Relaxed surfaces of BePt7Mn8 (I4/mmm)

Miller indices refer to the conventional cell with roughly a = 7.8 Å, c = 7.4 Å. A slab's termination, or an adsorbate's site, needn't be the most stable one. Unless it was free, the lattice is the bulk crystal's, which may come from another functional.

A (111) slab (6 Be, 48 Mn and 42 Pt atoms), relaxed in r2SCAN:
96
Lattice="10.848 0 0 5.1903 9.5257 0 0 0 25.6211" pbc="T T F"
Mn 10.89 1.682 7.077
Mn 6.687 8.758 7.078
Mn 5.396 1.565 7.152
Mn 3.956 3.99 7.152
Mn 9.354 3.961 7.214
Mn 7.954 6.318 7.214
Mn 13.501 6.429 7.167
Mn 12.105 8.78 7.166
Pt 2.675 1.589 7.267
Pt 8.117 1.577 7.313
Pt 6.641 3.944 7.284
Pt 11.985 4.178 7.293
Pt 5.268 6.373 7.313
Pt 9.403 8.525 7.293
Pt 14.875 8.835 7.442
Be 10.819 6.426 7.473
Mn 2.987 0.169 9.408
Pt 5.662 0.152 9.447
Pt 9.78 2.366 9.449
Mn 1.577 2.542 9.408
Pt 2.842 4.899 9.447
Pt 12.18 7.234 9.362
Pt 6.757 7.456 9.449
Be 0.238 0.141 9.473
Mn 8.328 0.105 9.524
Mn 7 2.542 9.462
Pt 4.332 2.573 9.546
Mn 5.582 4.93 9.462
Pt 8.285 4.921 9.463
Mn 10.925 4.868 9.532
Mn 4.076 7.263 9.524
Mn 9.502 7.264 9.532
Pt 1.59 0.944 11.568
Mn 4.342 0.979 11.7
Mn 9.768 0.955 11.718
Pt 7.006 1.096 11.705
Mn 2.937 3.344 11.7
Be 5.682 3.375 11.714
Mn 8.412 3.378 11.656
Pt 11.088 3.353 11.705
Pt 4.314 5.627 11.705
Mn 6.991 5.77 11.656
Mn 12.421 5.768 11.669
Mn 5.512 8.121 11.718
Pt 8.25 8.132 11.705
Mn 11.008 8.147 11.669
Pt 13.681 8.125 11.723
Pt 9.741 5.785 11.838
Pt 6.999 4.157 13.783
Pt 3.059 1.817 13.898
Pt 8.49 1.81 13.916
Mn 11.228 1.822 13.903
Pt 12.425 4.315 13.916
Pt 5.651 6.589 13.916
Be 11.058 6.568 13.907
Mn 13.802 6.598 13.921
Pt 9.734 8.846 13.916
Mn 6.971 8.988 13.903
Mn 12.398 8.963 13.921
Mn 5.731 1.795 13.952
Mn 4.318 4.174 13.952
Mn 9.748 4.172 13.965
Mn 8.327 6.564 13.965
Pt 15.15 8.998 14.053
Be 0.463 0.275 16.148
Mn 3.221 0.312 16.098
Mn 1.815 2.68 16.097
Mn 7.238 2.678 16.089
Mn 5.815 5.074 16.089
Pt 12.407 7.369 16.075
Mn 8.563 0.248 16.213
Pt 5.888 0.265 16.174
Pt 9.983 2.486 16.172
Pt 3.049 5.043 16.174
Pt 8.454 5.021 16.158
Mn 11.158 5.012 16.159
Mn 4.314 7.4 16.213
Mn 9.74 7.4 16.159
Pt 6.959 7.577 16.172
Pt 4.56 2.708 16.259
Be 5.92 3.517 18.148
Pt 1.865 1.108 18.179
Pt 7.337 1.418 18.328
Pt 11.471 3.57 18.308
Pt 4.755 5.764 18.328
Pt 10.099 5.998 18.337
Pt 8.623 8.365 18.308
Mn 8.785 3.624 18.407
Mn 7.385 5.981 18.407
Pt 14.065 8.353 18.354
Mn 4.635 1.163 18.455
Mn 10.052 1.184 18.544
Mn 3.238 3.513 18.455
Mn 12.783 5.952 18.469
Mn 5.85 8.261 18.544
Mn 11.343 8.377 18.469

A (100) slab (4 Be, 32 Mn and 28 Pt atoms), relaxed in r2SCAN with the first 32 atoms held:
64
Lattice="7.5036 0 0 0 7.8342 0 0 0 28.0775" pbc="T T F"
Pt 3.752 2.046 11.057
Mn 1.838 3.917 11.139
Mn 5.665 3.917 11.139
Pt 3.752 5.788 11.057
Mn 1.913 0 11.15
Mn 5.59 0 11.15
Pt 0 1.871 11.232
Pt 0 5.963 11.232
Be 0 0 13.103
Pt 3.752 0 13.103
Mn 1.913 1.953 13.103
Mn 5.59 1.953 13.103
Pt 0 3.917 13.103
Pt 3.752 3.917 13.103
Mn 1.913 5.881 13.103
Mn 5.59 5.881 13.103
Pt 0 1.871 14.974
Pt 0 5.963 14.974
Mn 1.913 0 15.056
Mn 5.59 0 15.056
Pt 3.752 2.046 15.149
Mn 1.838 3.917 15.068
Mn 5.665 3.917 15.068
Pt 3.752 5.788 15.149
Pt 0 0 17.02
Pt 3.752 0 17.02
Mn 1.838 1.964 17.02
Mn 5.665 1.964 17.02
Pt 0 3.917 17.02
Be 3.752 3.917 17.02
Mn 1.838 5.87 17.02
Mn 5.665 5.87 17.02
Mn 1.594 3.917 6.957
Mn 5.91 3.917 6.956
Mn 1.967 0 7.122
Mn 5.537 0 7.122
Pt 0 1.835 7.236
Pt 0 5.999 7.236
Pt 3.752 2.459 7.526
Pt 3.752 5.375 7.526
Pt 3.752 0 9.065
Pt 0 0 9.219
Mn 1.827 1.965 9.187
Mn 5.677 1.965 9.187
Pt 0 3.917 9.178
Mn 1.827 5.87 9.187
Mn 5.677 5.87 9.187
Be 3.752 3.917 9.366
Pt 3.752 2.072 18.857
Pt 3.752 5.762 18.857
Mn 1.981 0 18.966
Mn 5.523 0 18.966
Mn 1.8 3.917 18.995
Mn 5.704 3.917 18.995
Pt 0 1.849 19.125
Pt 0 5.985 19.125
Be 0 0 20.374
Pt 3.752 3.917 20.849
Pt 3.752 0 20.892
Pt 0 3.917 20.935
Mn 1.958 1.979 21.044
Mn 5.545 1.979 21.044
Mn 1.958 5.856 21.044
Mn 5.545 5.855 21.044

A (101) slab (4 Be, 32 Mn and 28 Pt atoms), relaxed in r2SCAN with the first 32 atoms held:
64
Lattice="7.8342 0 0 0 10.848 0 0 0 23.8547" pbc="T T F"
Pt 0 2.595 9.88
Pt 3.917 2.595 9.88
Mn 0 5.277 9.857
Mn 3.917 5.337 9.903
Pt 0 8.019 9.88
Pt 3.917 8.019 9.88
Mn 3.917 10.701 9.857
Mn 0 10.761 9.903
Mn 1.953 3.867 11.208
Mn 5.881 3.867 11.208
Mn 1.964 9.291 11.208
Mn 5.87 9.291 11.208
Pt 2.046 1.117 11.296
Pt 5.788 1.117 11.296
Pt 1.871 6.541 11.296
Pt 5.963 6.541 11.296
Mn 0 2.457 12.559
Mn 3.917 2.5 12.621
Be 0 5.19 12.59
Pt 3.917 5.19 12.59
Mn 0 7.924 12.621
Mn 3.917 7.881 12.559
Pt 0 10.614 12.59
Be 3.917 10.614 12.59
Pt 1.871 3.839 13.884
Pt 5.963 3.839 13.884
Pt 2.046 9.263 13.884
Pt 5.788 9.263 13.884
Mn 1.964 1.09 13.972
Mn 5.87 1.09 13.972
Mn 1.953 6.514 13.972
Mn 5.881 6.514 13.972
Mn 3.917 2.711 7.106
Mn 0 8.135 7.106
Mn 0 2.927 7.235
Mn 3.917 8.351 7.235
Pt 3.917 0.157 7.322
Pt 0 5.581 7.322
Be 3.917 5.19 7.542
Be 0 10.614 7.542
Pt 2.08 4.087 8.379
Pt 5.754 4.087 8.379
Pt 1.837 9.511 8.379
Pt 5.997 9.511 8.379
Mn 1.911 1.346 8.474
Mn 5.923 1.346 8.474
Mn 2.006 6.77 8.474
Mn 5.828 6.77 8.474
Pt 3.917 2.35 15.341
Pt 0 2.35 15.321
Mn 3.917 5.021 15.326
Pt 0 7.774 15.341
Pt 3.917 7.774 15.321
Mn 0 10.445 15.326
Mn 0 5.063 15.366
Mn 3.917 10.487 15.366
Pt 1.936 0.778 16.54
Pt 5.898 0.778 16.54
Pt 1.981 6.202 16.54
Pt 5.853 6.202 16.54
Mn 1.962 3.519 16.648
Mn 5.873 3.519 16.648
Mn 1.956 8.943 16.648
Mn 5.879 8.943 16.648
